Relaxed structures from a DFT study of a neutral P atom on Ge's site in Cl-covered Ge(001)-2×1

They can include metastable forms and reference structures, such as a clean host or a free molecule. Learned potentials proposed many of the starting structures, and made any amorphous part.

A slab (Cl8Ge111H16P), relaxed in r2SCAN+rVV10 with the first 32 atoms held:
136
Lattice="11.3144 0 0 0 11.3144 0 0 0 35" pbc="T T F"
H 3.415 0.586 6
H 9.072 0.586 6
H 5.071 2.242 6
H 10.728 2.242 6
H 0.586 3.415 6
H 6.244 3.415 6
H 2.242 5.071 6
H 7.899 5.071 6
H 3.415 6.244 6
H 9.072 6.244 6
H 5.071 7.899 6
H 10.728 7.899 6
H 0.586 9.072 6
H 6.244 9.072 6
H 2.242 10.728 6
H 7.899 10.728 6
Ge 4.243 1.414 7
Ge 9.9 1.414 7
Ge 1.414 4.243 7
Ge 7.072 4.243 7
Ge 4.243 7.072 7
Ge 9.9 7.072 7
Ge 1.414 9.9 7
Ge 7.072 9.9 7
Ge 0 0 8.414
Ge 5.657 0 8.414
Ge 2.829 2.829 8.414
Ge 8.486 2.829 8.414
Ge 0 5.657 8.414
Ge 5.657 5.657 8.414
Ge 2.829 8.486 8.414
Ge 8.486 8.486 8.414
Ge 1.414 1.414 9.82
Ge 7.071 1.414 9.823
Ge 4.243 4.243 9.823
Ge 9.9 4.243 9.82
Ge 1.414 7.071 9.823
Ge 7.072 7.072 9.82
Ge 4.243 9.9 9.82
Ge 9.9 9.9 9.823
Ge 2.829 0 11.23
Ge 8.486 0.001 11.236
Ge 0 2.829 11.23
Ge 5.658 2.829 11.236
Ge 2.829 5.658 11.236
Ge 8.486 5.658 11.229
Ge 0.001 8.486 11.236
Ge 5.658 8.486 11.229
Ge 4.241 1.412 12.645
Ge 9.903 1.417 12.645
Ge 1.412 4.241 12.646
Ge 7.075 4.246 12.645
Ge 4.246 7.075 12.645
Ge 9.898 7.069 12.645
Ge 1.417 9.903 12.645
Ge 7.069 9.898 12.645
Ge 0.008 0.008 14.057
Ge 2.823 2.823 14.058
Ge 8.494 2.837 14.057
Ge 5.666 5.666 14.056
Ge 11.31 5.652 14.058
Ge 2.837 8.493 14.057
Ge 8.48 8.48 14.057
Ge 5.652 11.31 14.058
Ge 1.415 1.415 15.49
Ge 7.073 1.417 15.454
Ge 4.245 4.245 15.453
Ge 9.902 4.244 15.49
Ge 1.417 7.073 15.454
Ge 7.073 7.073 15.491
Ge 4.244 9.902 15.49
Ge 9.901 9.901 15.453
Ge 2.831 0.002 16.912
Ge 8.488 0.003 16.86
Ge 0.002 2.831 16.912
Ge 5.658 2.831 16.861
Ge 2.831 5.658 16.861
Ge 8.491 5.661 16.912
Ge 0.003 8.488 16.86
Ge 5.661 8.491 16.912
Ge 4.262 1.437 18.303
Ge 9.885 1.396 18.302
Ge 7.058 4.225 18.3
Ge 1.437 4.262 18.303
Ge 4.225 7.058 18.3
Ge 9.927 7.092 18.303
Ge 1.396 9.885 18.302
Ge 7.092 9.927 18.303
Ge 5.692 0.042 19.718
Ge 8.461 2.8 19.716
Ge 2.854 2.854 19.718
Ge 5.633 5.633 19.709
Ge 0.042 5.692 19.718
Ge 2.8 8.461 19.716
Ge 8.529 8.529 19.706
Ge 11.294 11.294 19.722
Ge 9.919 4.233 21.039
Ge 7.083 7.083 21.023
Ge 4.233 9.919 21.039
Ge 1.417 1.417 21.066
Ge 7.079 1.422 21.231
Ge 4.245 4.245 21.205
Ge 1.422 7.079 21.231
Ge 9.909 9.909 21.221
Ge 8.51 5.675 22.394
Ge 5.675 8.51 22.395
Ge 2.833 0.004 22.451
Ge 0.004 2.833 22.451
Ge 8.505 0.012 22.673
Ge 5.639 2.832 22.664
Ge 2.832 5.639 22.664
Ge 0.012 8.504 22.673
Ge 7.161 4.316 23.937
Ge 4.316 7.161 23.937
Ge 4.178 1.363 24.003
Ge 9.959 1.49 24.01
Ge 1.363 4.178 24.003
Ge 9.863 6.991 23.968
Ge 6.991 9.863 23.968
Ge 1.49 9.959 24.011
P 6.216 6.216 25.014
Ge 7.97 7.97 25.182
Ge 0.529 0.529 25.258
Ge 2.316 2.316 25.278
Ge 9.02 3.388 25.262
Ge 10.818 5.152 25.267
Ge 3.388 9.02 25.262
Ge 5.152 10.818 25.267
Cl 5.715 5.715 26.913
Cl 5.739 0.031 27.272
Cl 2.879 2.879 27.286
Cl 8.458 2.893 27.283
Cl 0.031 5.738 27.272
Cl 8.263 8.263 27.293
Cl 2.893 8.458 27.283
Cl 11.299 11.299 27.274

A slab (Cl8Ge111H16P), relaxed in r2SCAN+rVV10 with the first 32 atoms held:
136
Lattice="11.3144 0 0 0 11.3144 0 0 0 35" pbc="T T F"
H 3.415 0.586 6
H 9.072 0.586 6
H 5.071 2.242 6
H 10.728 2.242 6
H 0.586 3.415 6
H 6.244 3.415 6
H 2.242 5.071 6
H 7.899 5.071 6
H 3.415 6.244 6
H 9.072 6.244 6
H 5.071 7.899 6
H 10.728 7.899 6
H 0.586 9.072 6
H 6.244 9.072 6
H 2.242 10.728 6
H 7.899 10.728 6
Ge 4.243 1.414 7
Ge 9.9 1.414 7
Ge 1.414 4.243 7
Ge 7.072 4.243 7
Ge 4.243 7.072 7
Ge 9.9 7.072 7
Ge 1.414 9.9 7
Ge 7.072 9.9 7
Ge 0 0 8.414
Ge 5.657 0 8.414
Ge 2.829 2.829 8.414
Ge 8.486 2.829 8.414
Ge 0 5.657 8.414
Ge 5.657 5.657 8.414
Ge 2.829 8.486 8.414
Ge 8.486 8.486 8.414
Ge 1.415 1.414 9.82
Ge 7.072 1.414 9.823
Ge 4.243 4.243 9.823
Ge 9.9 4.243 9.82
Ge 1.414 7.071 9.823
Ge 7.072 7.071 9.82
Ge 4.243 9.9 9.82
Ge 9.9 9.9 9.823
Ge 2.829 0.001 11.231
Ge 8.487 0 11.235
Ge 0.001 2.83 11.229
Ge 5.659 2.83 11.236
Ge 2.829 5.658 11.235
Ge 8.486 5.657 11.231
Ge 0.001 8.486 11.236
Ge 5.658 8.486 11.229
Ge 4.242 1.413 12.646
Ge 9.904 1.417 12.644
Ge 1.413 4.242 12.645
Ge 7.074 4.245 12.648
Ge 4.246 7.075 12.645
Ge 9.898 7.07 12.645
Ge 1.417 9.903 12.646
Ge 7.07 9.898 12.645
Ge 0.008 0.008 14.058
Ge 2.825 2.825 14.058
Ge 8.495 2.834 14.058
Ge 5.663 5.667 14.059
Ge 11.309 5.653 14.058
Ge 2.837 8.493 14.058
Ge 8.481 8.481 14.058
Ge 5.654 11.31 14.058
Ge 1.417 1.416 15.489
Ge 7.077 1.412 15.457
Ge 4.241 4.248 15.457
Ge 9.903 4.243 15.49
Ge 1.416 7.073 15.455
Ge 7.072 7.074 15.49
Ge 4.245 9.903 15.489
Ge 9.901 9.901 15.455
Ge 2.832 0.003 16.909
Ge 0.007 2.833 16.912
Ge 5.661 2.832 16.857
Ge 2.826 5.661 16.869
Ge 8.487 5.658 16.907
Ge 0.003 8.489 16.861
Ge 5.662 8.493 16.912
Ge 8.49 11.311 16.869
Ge 4.267 1.438 18.297
Ge 9.894 1.396 18.301
Ge 7.056 4.227 18.299
Ge 1.433 4.263 18.315
Ge 4.224 7.065 18.301
Ge 9.919 7.091 18.296
Ge 1.4 9.886 18.302
Ge 7.092 9.919 18.316
Ge 5.685 0.042 19.719
Ge 8.462 2.799 19.706
Ge 2.87 2.856 19.719
Ge 5.627 5.634 19.706
Ge 0.023 5.697 19.721
Ge 2.806 8.47 19.722
Ge 8.526 8.509 19.72
Ge 11.299 11.292 19.722
Ge 9.908 4.226 21.045
Ge 7.054 7.08 21.045
Ge 1.435 1.415 21.055
Ge 4.244 9.921 21.055
Ge 7.092 1.416 21.218
Ge 4.245 4.263 21.218
Ge 1.415 7.081 21.213
Ge 9.91 9.901 21.213
Ge 0.02 2.831 22.429
Ge 8.507 5.679 22.417
Ge 5.66 8.506 22.429
Ge 2.856 0.028 22.46
Ge 5.681 2.852 22.658
Ge 2.811 5.657 22.659
Ge 0.02 8.505 22.662
Ge 8.485 11.296 22.659
Ge 9.961 1.47 23.944
P 7.177 4.348 23.899
Ge 4.299 7.132 23.944
Ge 4.211 1.382 24.04
Ge 1.356 4.178 24
Ge 9.857 7.028 23.991
Ge 7.007 9.842 24
Ge 1.49 9.975 24.004
Ge 9 3.382 25.138
Ge 6.211 6.171 25.139
Ge 0.516 0.543 25.249
Ge 10.797 5.156 25.244
Ge 7.986 7.968 25.245
Ge 3.372 9.001 25.248
Ge 2.309 2.32 25.28
Ge 5.149 10.795 25.28
Cl 8.263 2.852 27.084
Cl 5.682 5.433 27.085
Cl 11.268 0.024 27.263
Cl 2.795 2.85 27.31
Cl 11.245 5.628 27.295
Cl 2.853 8.438 27.262
Cl 8.458 8.417 27.295
Cl 5.678 11.28 27.31

A slab (Cl8Ge111H16P, net moment 1 μB), relaxed in r2SCAN+rVV10 with the first 32 atoms held:
136
Lattice="11.3144 0 0 0 11.3144 0 0 0 35" pbc="T T F"
H 3.415 0.586 6
H 9.072 0.586 6
H 5.071 2.242 6
H 10.728 2.242 6
H 0.586 3.415 6
H 6.244 3.415 6
H 2.242 5.071 6
H 7.899 5.071 6
H 3.415 6.244 6
H 9.072 6.244 6
H 5.071 7.899 6
H 10.728 7.899 6
H 0.586 9.072 6
H 6.244 9.072 6
H 2.242 10.728 6
H 7.899 10.728 6
Ge 4.243 1.414 7
Ge 9.9 1.414 7
Ge 1.414 4.243 7
Ge 7.072 4.243 7
Ge 4.243 7.072 7
Ge 9.9 7.072 7
Ge 1.414 9.9 7
Ge 7.072 9.9 7
Ge 0 0 8.414
Ge 5.657 0 8.414
Ge 2.829 2.829 8.414
Ge 8.486 2.829 8.414
Ge 0 5.657 8.414
Ge 5.657 5.657 8.414
Ge 2.829 8.486 8.414
Ge 8.486 8.486 8.414
Ge 1.414 1.414 9.819
Ge 7.071 1.414 9.824
Ge 4.243 4.243 9.824
Ge 9.9 4.243 9.819
Ge 1.414 7.071 9.824
Ge 7.072 7.071 9.819
Ge 4.243 9.9 9.819
Ge 9.9 9.9 9.824
Ge 2.828 -0.001 11.228
Ge 8.486 0 11.236
Ge 0 2.829 11.227
Ge 5.657 2.829 11.238
Ge 2.829 5.657 11.236
Ge 8.487 5.658 11.228
Ge 0 8.486 11.237
Ge 5.657 8.486 11.227
Ge 4.238 1.409 12.645
Ge 9.904 1.418 12.643
Ge 1.411 4.239 12.644
Ge 7.077 4.248 12.645
Ge 4.247 7.075 12.644
Ge 9.897 7.068 12.646
Ge 1.418 9.903 12.646
Ge 7.068 9.896 12.643
Ge 0.006 0.008 14.058
Ge 2.82 2.821 14.057
Ge 8.495 2.836 14.058
Ge 11.309 5.649 14.058
Ge 5.666 5.667 14.058
Ge 2.837 8.492 14.058
Ge 8.478 8.48 14.058
Ge 5.65 11.305 14.057
Ge 7.072 1.413 15.446
Ge 4.243 4.243 15.447
Ge 1.41 1.415 15.495
Ge 9.904 4.242 15.495
Ge 1.415 7.071 15.451
Ge 7.071 7.076 15.495
Ge 4.244 9.896 15.495
Ge 9.9 9.901 15.451
Ge 5.658 2.828 16.85
Ge 8.484 0.002 16.856
Ge 0.001 2.829 16.927
Ge 2.831 5.655 16.856
Ge 8.49 5.661 16.91
Ge 0 8.486 16.855
Ge 5.658 8.486 16.927
Ge 2.825 11.31 16.91
Ge 4.263 1.434 18.288
Ge 9.871 1.389 18.308
Ge 7.052 4.223 18.288
Ge 1.444 4.268 18.308
Ge 4.218 7.042 18.308
Ge 9.923 7.094 18.3
Ge 1.392 9.877 18.3
Ge 7.097 9.929 18.308
Ge 5.673 0.036 19.716
Ge 2.865 2.843 19.716
Ge 8.45 2.814 19.716
Ge 5.643 5.621 19.716
Ge 0.036 5.692 19.715
Ge 2.794 8.45 19.714
Ge 8.521 8.521 19.715
Ge 11.279 11.28 19.714
Ge 1.406 1.414 21.033
Ge 9.909 4.243 21.034
Ge 7.072 7.08 21.034
Ge 4.243 9.892 21.034
Ge 7.061 1.426 21.228
Ge 4.255 4.231 21.228
Ge 1.42 7.067 21.224
Ge 9.896 9.905 21.224
Ge 2.829 0 22.4
Ge 0 2.828 22.422
Ge 8.486 5.657 22.401
Ge 5.657 8.486 22.422
P 5.657 2.829 22.644
Ge 8.483 0.003 22.693
Ge 2.832 5.654 22.693
Ge 0.001 8.486 22.683
Ge 4.19 1.361 23.937
Ge 7.126 4.296 23.938
Ge 9.985 1.472 23.982
Ge 1.331 4.185 23.981
Ge 9.824 6.994 23.976
Ge 4.302 7.155 23.982
Ge 7.014 9.816 23.981
Ge 1.492 9.977 23.977
Ge 0.557 0.538 25.238
Ge 2.326 2.333 25.221
Ge 8.991 3.324 25.222
Ge 10.76 5.12 25.237
Ge 6.154 6.161 25.222
Ge 7.949 7.93 25.237
Ge 3.367 9.042 25.238
Ge 5.163 10.811 25.22
Cl 5.686 0.057 27.229
Cl 8.433 2.803 27.232
Cl 2.885 2.856 27.23
Cl 5.633 5.604 27.232
Cl 0.037 0.02 27.261
Cl 11.283 5.641 27.258
Cl 2.847 8.52 27.259
Cl 8.47 8.453 27.259

A slab (Cl8Ge111H16P), relaxed in r2SCAN+rVV10 with the first 32 atoms held:
136
Lattice="11.3144 0 0 0 11.3144 0 0 0 35" pbc="T T F"
H 3.415 0.586 6
H 9.072 0.586 6
H 5.071 2.242 6
H 10.728 2.242 6
H 0.586 3.415 6
H 6.244 3.415 6
H 2.242 5.071 6
H 7.899 5.071 6
H 3.415 6.244 6
H 9.072 6.244 6
H 5.071 7.899 6
H 10.728 7.899 6
H 0.586 9.072 6
H 6.244 9.072 6
H 2.242 10.728 6
H 7.899 10.728 6
Ge 4.243 1.414 7
Ge 9.9 1.414 7
Ge 1.414 4.243 7
Ge 7.072 4.243 7
Ge 4.243 7.072 7
Ge 9.9 7.072 7
Ge 1.414 9.9 7
Ge 7.072 9.9 7
Ge 0 0 8.414
Ge 5.657 0 8.414
Ge 2.829 2.829 8.414
Ge 8.486 2.829 8.414
Ge 0 5.657 8.414
Ge 5.657 5.657 8.414
Ge 2.829 8.486 8.414
Ge 8.486 8.486 8.414
Ge 1.415 1.414 9.821
Ge 7.071 1.414 9.823
Ge 4.243 4.243 9.822
Ge 9.899 4.244 9.821
Ge 1.414 7.072 9.822
Ge 7.072 7.071 9.821
Ge 4.243 9.9 9.821
Ge 9.9 9.9 9.823
Ge 2.828 0 11.232
Ge 8.486 0 11.234
Ge -0.001 2.829 11.229
Ge 5.656 2.828 11.234
Ge 2.828 5.657 11.234
Ge 8.486 5.657 11.234
Ge 0 8.486 11.234
Ge 5.657 8.485 11.229
Ge 4.241 1.412 12.647
Ge 9.902 1.416 12.644
Ge 1.412 4.24 12.644
Ge 7.071 4.242 12.648
Ge 4.245 7.074 12.644
Ge 9.9 7.072 12.648
Ge 1.416 9.901 12.647
Ge 7.069 9.898 12.644
Ge 0.003 0.006 14.058
Ge 2.822 2.825 14.058
Ge 8.489 2.829 14.058
Ge 5.657 5.66 14.058
Ge 11.313 5.653 14.058
Ge 2.834 8.489 14.058
Ge 8.482 8.485 14.058
Ge 5.653 11.308 14.058
Ge 1.413 1.414 15.486
Ge 7.073 1.407 15.463
Ge 4.236 4.244 15.463
Ge 9.9 4.242 15.48
Ge 1.42 7.069 15.463
Ge 7.071 7.071 15.48
Ge 4.243 9.899 15.486
Ge 9.898 9.906 15.463
Ge 2.828 -0.001 16.904
Ge 8.485 -0.001 16.884
Ge 5.652 2.823 16.858
Ge 11.311 2.831 16.903
Ge 2.828 5.656 16.884
Ge 8.485 5.656 16.898
Ge 0.003 8.489 16.858
Ge 5.659 8.482 16.903
Ge 4.257 1.428 18.299
Ge 9.889 1.411 18.314
Ge 7.053 4.224 18.288
Ge 1.416 4.252 18.314
Ge 4.239 7.06 18.314
Ge 9.917 7.088 18.288
Ge 1.398 9.884 18.299
Ge 7.081 9.902 18.314
Ge 5.676 0.02 19.711
Ge 2.849 2.848 19.711
Ge 8.439 2.808 19.717
Ge 5.636 5.61 19.717
Ge 0.018 5.702 19.717
Ge 2.806 8.464 19.711
Ge 8.53 8.504 19.717
Ge 11.293 11.292 19.711
Ge 1.415 1.41 21.052
Ge 9.894 4.246 21.057
Ge 7.075 7.065 21.057
Ge 4.239 9.901 21.052
Ge 7.067 1.402 21.202
Ge 4.23 4.239 21.202
Ge 1.424 7.073 21.201
Ge 9.901 9.91 21.201
Ge 11.313 2.827 22.435
P 8.484 5.655 22.38
Ge 5.655 8.484 22.435
Ge 2.827 11.313 22.446
Ge 5.657 2.828 22.627
Ge 11.311 8.482 22.627
Ge 2.827 5.655 22.652
Ge 8.484 11.312 22.652
Ge 7.166 4.338 23.904
Ge 9.801 6.973 23.903
Ge 4.192 1.363 24
Ge 9.967 1.455 23.971
Ge 1.37 4.172 23.971
Ge 4.284 7.138 23.971
Ge 1.461 9.947 24
Ge 7.001 9.855 23.971
Ge 0.52 0.519 25.249
Ge 2.305 2.304 25.248
Ge 9.023 3.348 25.184
Ge 10.791 5.116 25.183
Ge 6.176 6.194 25.184
Ge 7.944 7.962 25.183
Ge 3.347 9.006 25.249
Ge 5.132 10.791 25.248
Cl 8.362 2.867 27.173
Cl 5.695 5.533 27.174
Cl 11.271 5.776 27.172
Cl 8.605 8.443 27.172
Cl 11.285 0.023 27.272
Cl 2.8 2.853 27.272
Cl 2.852 8.457 27.272
Cl 5.681 11.286 27.271

A slab (Cl8Ge111H16P), relaxed in r2SCAN+rVV10 with the first 32 atoms held:
136
Lattice="11.3144 0 0 0 11.3144 0 0 0 35" pbc="T T F"
H 3.415 0.586 6
H 9.072 0.586 6
H 5.071 2.242 6
H 10.728 2.242 6
H 0.586 3.415 6
H 6.244 3.415 6
H 2.242 5.071 6
H 7.899 5.071 6
H 3.415 6.244 6
H 9.072 6.244 6
H 5.071 7.899 6
H 10.728 7.899 6
H 0.586 9.072 6
H 6.244 9.072 6
H 2.242 10.728 6
H 7.899 10.728 6
Ge 4.243 1.414 7
Ge 9.9 1.414 7
Ge 1.414 4.243 7
Ge 7.072 4.243 7
Ge 4.243 7.072 7
Ge 9.9 7.072 7
Ge 1.414 9.9 7
Ge 7.072 9.9 7
Ge 0 0 8.414
Ge 5.657 0 8.414
Ge 2.829 2.829 8.414
Ge 8.486 2.829 8.414
Ge 0 5.657 8.414
Ge 5.657 5.657 8.414
Ge 2.829 8.486 8.414
Ge 8.486 8.486 8.414
Ge 1.415 1.414 9.819
Ge 7.072 1.414 9.824
Ge 4.243 4.243 9.825
Ge 9.9 4.243 9.819
Ge 1.414 7.072 9.824
Ge 7.071 7.071 9.819
Ge 4.243 9.9 9.819
Ge 9.9 9.9 9.823
Ge 2.829 0 11.228
Ge 8.486 -0.001 11.236
Ge 0.001 2.829 11.228
Ge 5.658 2.828 11.238
Ge 2.828 5.658 11.238
Ge 8.485 5.657 11.228
Ge -0.001 8.486 11.236
Ge 5.657 8.485 11.228
Ge 4.241 1.409 12.646
Ge 9.905 1.417 12.644
Ge 1.409 4.24 12.646
Ge 7.077 4.245 12.646
Ge 4.245 7.077 12.646
Ge 9.895 7.068 12.644
Ge 1.417 9.905 12.644
Ge 7.069 9.895 12.644
Ge 0.008 0.008 14.059
Ge 2.821 2.821 14.056
Ge 8.5 2.836 14.058
Ge 11.301 5.649 14.058
Ge 5.665 5.665 14.056
Ge 2.836 8.499 14.058
Ge 8.478 8.478 14.059
Ge 5.65 11.3 14.057
Ge 7.077 1.409 15.444
Ge 4.243 4.243 15.448
Ge 1.409 7.077 15.444
Ge 1.417 1.416 15.493
Ge 9.9 4.243 15.503
Ge 7.07 7.069 15.493
Ge 4.243 9.9 15.503
Ge 9.901 9.9 15.451
Ge 5.661 2.824 16.846
Ge 2.825 5.661 16.846
Ge 2.828 0.011 16.922
Ge 0.011 2.827 16.922
Ge 8.475 5.658 16.922
Ge 5.659 8.475 16.922
Ge 11.313 8.487 16.858
Ge 8.487 11.313 16.858
Ge 4.284 1.44 18.307
Ge 9.885 1.392 18.3
Ge 7.046 4.202 18.307
Ge 1.44 4.284 18.307
Ge 4.202 7.046 18.307
Ge 9.915 7.093 18.3
Ge 1.393 9.885 18.3
Ge 7.094 9.915 18.3
Ge 5.691 0.021 19.716
Ge 8.465 2.795 19.716
Ge 2.878 2.877 19.72
Ge 5.608 5.608 19.719
Ge 0.021 5.691 19.717
Ge 2.795 8.465 19.716
Ge 8.507 8.507 19.714
Ge 11.293 11.293 19.714
Ge 9.9 4.243 21.045
Ge 4.243 9.9 21.045
Ge 1.425 1.425 21.058
Ge 7.06 7.06 21.058
Ge 7.069 1.417 21.207
P 4.242 4.243 21.21
Ge 1.417 7.069 21.207
Ge 9.9 9.9 21.224
Ge 11.307 2.826 22.43
Ge 8.492 5.659 22.43
Ge 5.659 8.492 22.43
Ge 2.826 11.308 22.43
Ge 5.641 2.844 22.639
Ge 2.844 5.641 22.639
Ge 8.482 0.004 22.672
Ge 0.004 8.482 22.671
Ge 4.168 1.356 23.97
Ge 9.961 1.473 23.982
Ge 1.356 4.167 23.97
Ge 7.129 4.317 23.971
Ge 9.84 7.012 23.981
Ge 4.318 7.129 23.971
Ge 7.012 9.84 23.982
Ge 1.474 9.96 23.982
Ge 0.519 0.519 25.236
Ge 2.301 2.301 25.235
Ge 9.004 3.344 25.237
Ge 10.797 5.141 25.236
Ge 6.185 6.184 25.236
Ge 7.967 7.966 25.235
Ge 3.345 9.003 25.236
Ge 5.141 10.797 25.236
Cl 2.838 2.838 27.247
Cl 5.649 5.649 27.248
Cl 5.667 0.021 27.253
Cl 8.467 2.82 27.254
Cl 0.021 5.667 27.253
Cl 2.818 8.465 27.253
Cl 8.493 8.493 27.253
Cl 11.308 11.309 27.255

A slab (Cl8Ge111H16P), relaxed in r2SCAN+rVV10 with the first 32 atoms held:
136
Lattice="11.3144 0 0 0 11.3144 0 0 0 35" pbc="T T F"
H 3.415 0.586 6
H 9.072 0.586 6
H 5.071 2.242 6
H 10.728 2.242 6
H 0.586 3.415 6
H 6.244 3.415 6
H 2.242 5.071 6
H 7.899 5.071 6
H 3.415 6.244 6
H 9.072 6.244 6
H 5.071 7.899 6
H 10.728 7.899 6
H 0.586 9.072 6
H 6.244 9.072 6
H 2.242 10.728 6
H 7.899 10.728 6
Ge 4.243 1.414 7
Ge 9.9 1.414 7
Ge 1.414 4.243 7
Ge 7.072 4.243 7
Ge 4.243 7.072 7
Ge 9.9 7.072 7
Ge 1.414 9.9 7
Ge 7.072 9.9 7
Ge 0 0 8.414
Ge 5.657 0 8.414
Ge 2.829 2.829 8.414
Ge 8.486 2.829 8.414
Ge 0 5.657 8.414
Ge 5.657 5.657 8.414
Ge 2.829 8.486 8.414
Ge 8.486 8.486 8.414
Ge 1.414 1.414 9.822
Ge 7.072 1.414 9.822
Ge 4.243 4.243 9.822
Ge 9.901 4.242 9.82
Ge 1.414 7.071 9.822
Ge 7.072 7.071 9.824
Ge 4.243 9.9 9.82
Ge 9.9 9.899 9.822
Ge 2.829 -0.001 11.231
Ge 8.485 -0.001 11.233
Ge 0 2.829 11.232
Ge 5.658 2.829 11.233
Ge 2.829 5.657 11.233
Ge 8.488 5.655 11.233
Ge 0 8.485 11.233
Ge 5.655 8.488 11.233
Ge 4.242 1.414 12.645
Ge 9.901 1.414 12.645
Ge 1.414 4.242 12.645
Ge 7.075 4.24 12.647
Ge 4.24 7.075 12.647
Ge 9.903 7.068 12.647
Ge 1.414 9.9 12.645
Ge 7.068 9.902 12.647
Ge 0.004 0.004 14.057
Ge 5.653 0.002 14.061
Ge 2.824 2.824 14.057
Ge 8.49 2.825 14.061
Ge 0.003 5.653 14.062
Ge 5.662 5.662 14.052
Ge 2.825 8.489 14.062
Ge 8.481 8.48 14.053
Ge 1.414 1.414 15.484
Ge 7.071 1.414 15.477
Ge 4.245 4.245 15.454
Ge 9.906 4.236 15.48
Ge 1.414 7.071 15.478
Ge 7.071 7.071 15.48
Ge 4.237 9.905 15.479
Ge 9.897 9.897 15.454
Ge 2.826 0.001 16.905
Ge 0.002 2.826 16.905
Ge 5.653 2.844 16.876
Ge 2.844 5.653 16.876
Ge 8.488 5.653 16.892
Ge 5.653 8.488 16.892
Ge 11.298 8.489 16.877
Ge 8.489 11.298 16.876
Ge 4.255 1.435 18.299
Ge 9.887 1.392 18.299
Ge 7.078 4.235 18.311
Ge 1.436 4.255 18.299
Ge 4.236 7.078 18.31
Ge 9.906 7.063 18.31
Ge 1.392 9.887 18.299
Ge 7.064 9.906 18.31
Ge 5.681 0.039 19.711
Ge 8.46 2.787 19.711
Ge 2.862 2.861 19.711
Ge 5.648 5.648 19.725
Ge 0.039 5.681 19.711
Ge 2.787 8.46 19.711
Ge 8.493 8.493 19.725
Ge 11.279 11.279 19.711
Ge 9.902 4.238 21.02
P 7.07 7.07 21.038
Ge 4.239 9.902 21.02
Ge 1.413 1.413 21.051
Ge 7.071 1.413 21.215
Ge 4.249 4.249 21.228
Ge 1.413 7.07 21.215
Ge 9.892 9.892 21.228
Ge 11.307 2.832 22.432
Ge 8.467 5.672 22.375
Ge 5.672 8.467 22.375
Ge 2.833 11.307 22.432
Ge 8.489 0.004 22.66
Ge 5.651 2.821 22.659
Ge 2.821 5.65 22.659
Ge 0.004 8.489 22.659
Ge 7.117 4.322 23.943
Ge 9.817 7.023 23.942
Ge 4.323 7.116 23.943
Ge 7.023 9.816 23.942
Ge 4.178 1.353 23.981
Ge 9.963 1.472 23.982
Ge 1.353 4.177 23.981
Ge 1.472 9.962 23.982
Ge 0.522 0.521 25.244
Ge 2.304 2.304 25.242
Ge 8.999 3.362 25.198
Ge 10.777 5.141 25.196
Ge 6.18 6.179 25.23
Ge 7.96 7.959 25.229
Ge 3.363 8.998 25.197
Ge 5.142 10.776 25.196
Cl 8.406 2.88 27.211
Cl 5.63 5.63 27.234
Cl 11.261 5.735 27.208
Cl 2.879 8.404 27.209
Cl 8.511 8.509 27.232
Cl 5.735 11.26 27.208
Cl 2.833 2.832 27.261
Cl 11.307 11.307 27.262
